Relaxed structures from a DFT study of Sc in place of Ga paired with O in place of N at the 180° domain wall on (10-10) in wurtzite GaN

They can include metastable forms and reference structures, such as a clean host or a free molecule. Learned potentials proposed many of the starting structures, and made any amorphous part.

The defect with the wall at one place (Ga107N107OSc, charge +1), relaxed in r2SCAN+rVV10:
216
Lattice="10.3488 0 0 0 9.5308 0 0.0003 1.5883 24.8542" pbc="T T T"
N 2.866 2.295 0.973
Ga 4.844 2.295 0.98
N 8.039 2.295 0.972
Ga 10.019 2.294 0.976
N 2.866 5.472 0.973
Ga 4.844 5.472 0.979
N 8.039 5.472 0.972
Ga 10.018 5.473 0.977
N 2.865 8.649 0.973
Ga 4.844 8.649 0.98
N 8.039 8.649 0.972
Ga 10.018 8.649 0.978
Ga 2.238 0.706 1.847
Ga 7.412 0.706 1.847
Ga 2.238 3.884 1.845
Ga 7.411 3.883 1.845
Ga 2.238 7.06 1.847
Ga 7.412 7.06 1.847
N 0.298 0.706 1.863
N 5.472 0.706 1.867
N 0.298 3.883 1.86
N 5.472 3.883 1.866
N 0.298 7.06 1.864
N 5.472 7.06 1.867
N 2.874 0.707 3.695
Ga 4.819 0.706 3.697
N 8.049 0.707 3.695
Ga 9.995 0.707 3.693
N 2.875 3.884 3.692
Ga 4.819 3.884 3.696
N 8.049 3.884 3.694
Ga 9.994 3.883 3.688
N 2.874 7.06 3.695
Ga 4.819 7.061 3.698
N 8.049 7.06 3.695
Ga 9.995 7.06 3.693
N 0.288 2.298 4.602
Ga 2.238 2.296 4.598
N 5.462 2.295 4.612
Ga 7.41 2.296 4.598
N 0.288 5.469 4.602
Ga 2.238 5.471 4.598
N 5.462 5.472 4.612
Ga 7.41 5.471 4.598
N 0.288 8.649 4.605
Ga 2.237 8.649 4.6
N 5.462 8.649 4.614
Ga 7.411 8.649 4.599
N 2.873 2.297 6.442
Ga 4.819 2.297 6.437
N 8.047 2.297 6.445
Ga 9.996 2.303 6.424
N 2.873 5.47 6.442
Ga 4.819 5.47 6.437
N 8.047 5.47 6.445
Ga 9.996 5.464 6.424
N 2.871 8.649 6.445
Ga 4.819 8.649 6.439
N 8.047 8.649 6.447
Ga 9.997 8.649 6.429
N 0.282 0.716 7.336
Ga 2.231 0.71 7.344
Ga 7.405 0.711 7.338
Ga 7.403 3.884 7.348
N 0.282 7.051 7.336
Ga 2.231 7.057 7.344
Ga 7.405 7.056 7.338
N 5.459 0.707 7.364
N 0.283 3.884 7.359
Ga 2.233 3.884 7.351
N 5.457 3.884 7.364
N 5.459 7.061 7.364
N 2.867 0.715 9.19
Ga 4.806 0.721 9.185
N 8.044 0.705 9.204
Ga 10.004 0.72 9.156
N 2.865 3.884 9.197
Ga 4.813 3.884 9.19
N 8.044 3.884 9.193
Ga 9.996 3.884 9.186
Ga 4.806 7.047 9.185
Ga 10.004 7.047 9.156
N 2.867 7.053 9.19
N 8.044 7.063 9.204
N 0.3 8.649 10.016
Ga 7.335 8.649 9.994
N 0.275 2.293 10.113
Ga 2.223 2.297 10.103
N 5.452 2.296 10.116
Ga 7.392 2.303 10.09
N 0.275 5.474 10.113
Ga 2.224 5.47 10.103
N 5.452 5.472 10.116
Ga 7.392 5.465 10.09
Ga 2.238 8.649 10.075
N 5.43 8.649 10.119
N 2.874 2.299 11.944
N 8.054 2.287 11.929
N 2.874 5.468 11.944
N 8.054 5.481 11.929
N 2.839 8.649 11.946
O 7.925 8.649 11.944
Ga 4.806 2.305 11.953
Ga 10.004 2.317 11.96
Ga 10.004 5.45 11.959
Ga 4.806 5.462 11.953
Ga 4.788 8.649 11.961
Sc 10 8.649 11.954
N 0.267 3.883 12.85
Ga 2.248 3.884 12.841
N 5.452 3.884 12.839
Ga 7.426 3.884 12.832
N 5.425 7.063 12.845
N 5.425 10.236 12.845
N 0.277 6.987 12.9
Ga 2.258 7.041 12.858
Ga 7.363 6.981 12.865
N 0.278 10.31 12.9
Ga 2.259 10.257 12.858
Ga 7.363 10.318 12.865
Ga 0.342 3.884 14.799
N 2.321 3.884 14.778
Ga 5.518 3.884 14.791
N 7.501 3.884 14.766
Ga 0.364 7.041 14.833
N 2.339 7.061 14.792
Ga 5.497 7.063 14.808
N 7.493 7.066 14.769
N 2.339 10.237 14.792
Ga 5.497 10.235 14.808
N 7.493 10.232 14.769
Ga 0.364 10.257 14.832
Ga 2.951 2.302 15.674
N 4.893 2.299 15.675
Ga 8.127 2.299 15.668
N 10.062 2.305 15.694
Ga 2.951 5.465 15.674
N 4.893 5.468 15.675
Ga 8.127 5.468 15.668
N 10.062 5.462 15.695
Ga 2.951 8.649 15.681
N 4.891 8.649 15.683
Ga 8.131 8.649 15.668
N 10.07 8.649 15.676
Ga 0.367 2.3 17.534
N 2.313 2.296 17.508
Ga 5.541 2.296 17.523
N 7.486 2.294 17.498
Ga 0.367 5.467 17.534
N 2.313 5.47 17.508
Ga 5.541 5.47 17.523
N 7.486 5.473 17.498
Ga 0.366 8.649 17.528
N 2.311 8.649 17.511
Ga 5.543 8.649 17.528
N 7.489 8.649 17.497
Ga 2.95 3.883 18.429
N 4.899 3.883 18.422
Ga 8.123 3.883 18.423
N 10.07 3.883 18.433
Ga 2.949 7.059 18.427
N 4.899 7.059 18.421
Ga 8.124 7.06 18.423
N 10.073 7.06 18.425
Ga 2.949 10.238 18.427
N 4.899 10.238 18.421
Ga 8.124 10.238 18.423
N 10.073 10.238 18.424
Ga 0.361 3.883 20.272
N 2.311 3.883 20.258
Ga 5.535 3.883 20.266
N 7.484 3.883 20.252
Ga 0.361 7.06 20.267
N 2.311 7.06 20.257
Ga 5.535 7.06 20.265
N 7.485 7.06 20.252
Ga 0.361 10.237 20.267
N 2.311 10.237 20.257
Ga 5.535 10.238 20.265
N 7.485 10.237 20.252
Ga 2.953 2.295 21.169
N 4.899 2.295 21.172
Ga 8.127 2.295 21.166
N 10.072 2.294 21.174
Ga 2.953 5.472 21.169
N 4.899 5.472 21.172
Ga 8.128 5.472 21.166
N 10.072 5.473 21.174
Ga 2.953 8.649 21.168
N 4.899 8.649 21.171
Ga 8.128 8.649 21.165
N 10.073 8.649 21.172
Ga 0.362 2.294 23.018
N 2.302 2.294 23.001
Ga 5.537 2.295 23.017
N 7.476 2.294 22.998
Ga 0.362 5.472 23.018
N 2.302 5.472 23.002
Ga 5.537 5.472 23.017
N 7.476 5.472 22.998
Ga 0.362 8.649 23.017
N 2.302 8.649 23
Ga 5.537 8.649 23.017
N 7.476 8.649 22.998
Ga 2.931 3.883 23.886
N 4.91 3.883 23.893
Ga 8.104 3.883 23.884
N 10.083 3.883 23.892
Ga 2.931 7.061 23.885
N 4.91 7.06 23.893
Ga 8.104 7.06 23.884
N 10.083 7.061 23.892
Ga 2.931 10.237 23.886
N 4.91 10.237 23.893
Ga 8.105 10.237 23.884
N 10.084 10.237 23.893

The defect with the wall at one place (Ga107N107OSc, charge +1), relaxed in r2SCAN+rVV10:
216
Lattice="10.3488 0 0 0 9.5308 0 0.0003 1.5883 24.8542" pbc="T T T"
N 2.867 2.295 0.972
Ga 4.845 2.295 0.979
N 8.04 2.295 0.972
Ga 10.019 2.294 0.977
N 2.867 5.472 0.972
Ga 4.845 5.472 0.979
N 8.04 5.472 0.972
Ga 10.019 5.473 0.978
N 2.867 8.649 0.972
Ga 4.845 8.649 0.98
N 8.04 8.649 0.973
Ga 10.019 8.649 0.979
Ga 2.239 0.706 1.846
Ga 7.412 0.706 1.847
Ga 2.239 3.883 1.845
Ga 7.412 3.883 1.846
Ga 2.239 7.06 1.846
Ga 7.412 7.06 1.847
N 0.298 0.707 1.864
N 5.473 0.706 1.867
N 0.299 3.883 1.861
N 5.473 3.883 1.866
N 0.298 7.06 1.864
N 5.473 7.061 1.867
N 2.874 0.707 3.694
Ga 4.819 0.706 3.697
N 8.048 0.707 3.696
Ga 9.994 0.707 3.694
N 2.875 3.884 3.692
Ga 4.819 3.884 3.696
N 8.048 3.883 3.695
Ga 9.993 3.883 3.689
N 2.874 7.06 3.694
Ga 4.819 7.061 3.698
N 8.048 7.06 3.696
Ga 9.994 7.06 3.694
N 0.287 2.298 4.603
Ga 2.237 2.296 4.598
N 5.461 2.295 4.612
Ga 7.409 2.296 4.6
N 0.287 5.469 4.603
Ga 2.237 5.471 4.598
N 5.461 5.472 4.612
Ga 7.409 5.471 4.6
N 0.287 8.649 4.606
Ga 2.237 8.649 4.6
N 5.461 8.649 4.614
Ga 7.41 8.649 4.601
N 2.871 2.297 6.442
Ga 4.818 2.297 6.437
N 8.045 2.297 6.447
Ga 9.994 2.303 6.425
N 2.871 5.47 6.442
Ga 4.818 5.47 6.437
N 8.045 5.47 6.447
Ga 9.994 5.464 6.425
N 2.869 8.649 6.445
Ga 4.817 8.649 6.439
N 8.045 8.649 6.449
Ga 9.995 8.649 6.43
N 0.28 0.716 7.338
Ga 2.23 0.71 7.345
Ga 7.404 0.711 7.342
N 0.28 7.051 7.338
Ga 2.23 7.057 7.345
Ga 7.404 7.056 7.342
N 5.457 0.707 7.365
N 0.281 3.884 7.36
Ga 2.231 3.884 7.351
N 5.455 3.884 7.364
Ga 7.402 3.884 7.353
N 5.458 7.06 7.364
N 2.864 0.715 9.19
Ga 4.803 0.72 9.184
N 8.041 0.704 9.208
Ga 10 0.72 9.156
N 2.863 3.884 9.195
Ga 4.81 3.884 9.187
N 8.041 3.884 9.198
Ga 9.992 3.884 9.185
Ga 4.803 7.047 9.184
Ga 10 7.047 9.156
N 2.864 7.053 9.19
N 8.041 7.063 9.208
N 0.297 8.649 10.021
Ga 7.337 8.649 10.01
N 0.272 2.294 10.114
Ga 2.224 2.298 10.108
N 5.451 2.296 10.115
Ga 7.393 2.302 10.102
N 0.272 5.473 10.114
Ga 2.224 5.469 10.108
N 5.451 5.471 10.115
Ga 7.393 5.465 10.102
Ga 2.238 8.649 10.081
N 5.428 8.649 10.117
N 2.865 2.302 11.945
Ga 4.804 2.307 11.943
N 8.04 2.283 11.942
N 2.865 5.465 11.945
Ga 4.804 5.461 11.943
N 8.04 5.484 11.942
N 2.829 8.649 11.949
O 7.912 8.649 11.949
Ga 10.001 2.316 11.954
Ga 10.001 5.45 11.954
Ga 4.785 8.649 11.951
Sc 9.996 8.649 11.951
N 0.276 3.883 12.876
Ga 2.223 3.884 12.868
N 5.456 3.884 12.867
Ga 7.397 3.884 12.864
N 0.298 6.986 12.92
Ga 2.236 7.038 12.879
Ga 7.333 6.98 12.909
N 5.428 7.063 12.868
N 5.427 10.235 12.868
N 0.298 10.311 12.919
Ga 2.236 10.26 12.879
Ga 7.333 10.319 12.91
N 2.877 3.884 14.699
Ga 4.818 3.883 14.72
N 8.055 3.884 14.69
Ga 9.998 3.884 14.728
N 2.876 7.059 14.71
Ga 4.808 7.06 14.737
N 8.053 7.069 14.684
N 2.876 10.239 14.71
Ga 4.808 10.238 14.738
N 8.053 10.229 14.684
Ga 10.004 7.042 14.753
Ga 10.004 10.256 14.752
N 0.268 2.306 15.622
Ga 2.25 2.3 15.602
N 5.453 2.296 15.592
Ga 7.429 2.301 15.597
N 0.269 5.46 15.623
Ga 2.25 5.467 15.602
N 5.453 5.471 15.592
Ga 7.429 5.466 15.597
N 0.266 8.649 15.603
Ga 2.249 8.649 15.598
N 5.449 8.649 15.595
Ga 7.423 8.649 15.598
N 2.328 2.296 17.535
Ga 5.521 2.295 17.547
N 7.503 2.294 17.525
N 2.328 5.471 17.535
Ga 5.521 5.472 17.547
N 7.503 5.473 17.525
N 2.325 8.649 17.531
N 7.502 8.649 17.525
Ga 0.35 2.299 17.566
Ga 0.35 5.467 17.566
Ga 0.348 8.649 17.557
Ga 5.52 8.649 17.55
Ga 2.956 3.883 18.419
N 4.896 3.883 18.423
Ga 8.129 3.883 18.416
N 10.066 3.883 18.44
Ga 2.954 7.061 18.417
N 4.894 7.06 18.423
Ga 8.13 7.06 18.416
N 10.068 7.06 18.43
Ga 2.954 10.237 18.416
N 4.894 10.238 18.423
Ga 8.13 10.237 18.415
N 10.068 10.237 18.43
Ga 0.37 3.883 20.28
N 2.317 3.883 20.256
Ga 5.544 3.883 20.27
N 7.489 3.883 20.251
Ga 0.37 7.061 20.275
N 2.316 7.061 20.254
Ga 5.543 7.06 20.27
N 7.49 7.06 20.251
Ga 0.37 10.237 20.274
N 2.316 10.237 20.254
Ga 5.543 10.237 20.27
N 7.49 10.237 20.25
Ga 2.957 2.294 21.165
N 4.903 2.295 21.17
Ga 8.131 2.295 21.163
N 10.077 2.293 21.174
Ga 2.957 5.472 21.165
N 4.903 5.472 21.17
Ga 8.131 5.472 21.163
N 10.077 5.473 21.175
Ga 2.956 8.649 21.165
N 4.903 8.649 21.17
Ga 8.13 8.649 21.163
N 10.076 8.649 21.173
Ga 0.366 2.294 23.02
N 2.306 2.294 22.999
Ga 5.54 2.295 23.018
N 7.48 2.295 22.998
Ga 0.366 5.472 23.02
N 2.306 5.472 23
Ga 5.54 5.472 23.018
N 7.48 5.472 22.998
Ga 0.366 8.649 23.019
N 2.306 8.649 22.999
Ga 5.54 8.649 23.017
N 7.48 8.649 22.998
Ga 2.933 3.883 23.884
N 4.913 3.883 23.893
Ga 8.107 3.883 23.883
N 10.086 3.883 23.892
Ga 2.934 7.061 23.884
N 4.913 7.06 23.893
Ga 8.107 7.06 23.883
N 10.086 7.061 23.893
Ga 2.933 10.237 23.884
N 4.913 10.237 23.893
Ga 8.107 10.237 23.884
N 10.086 10.237 23.894
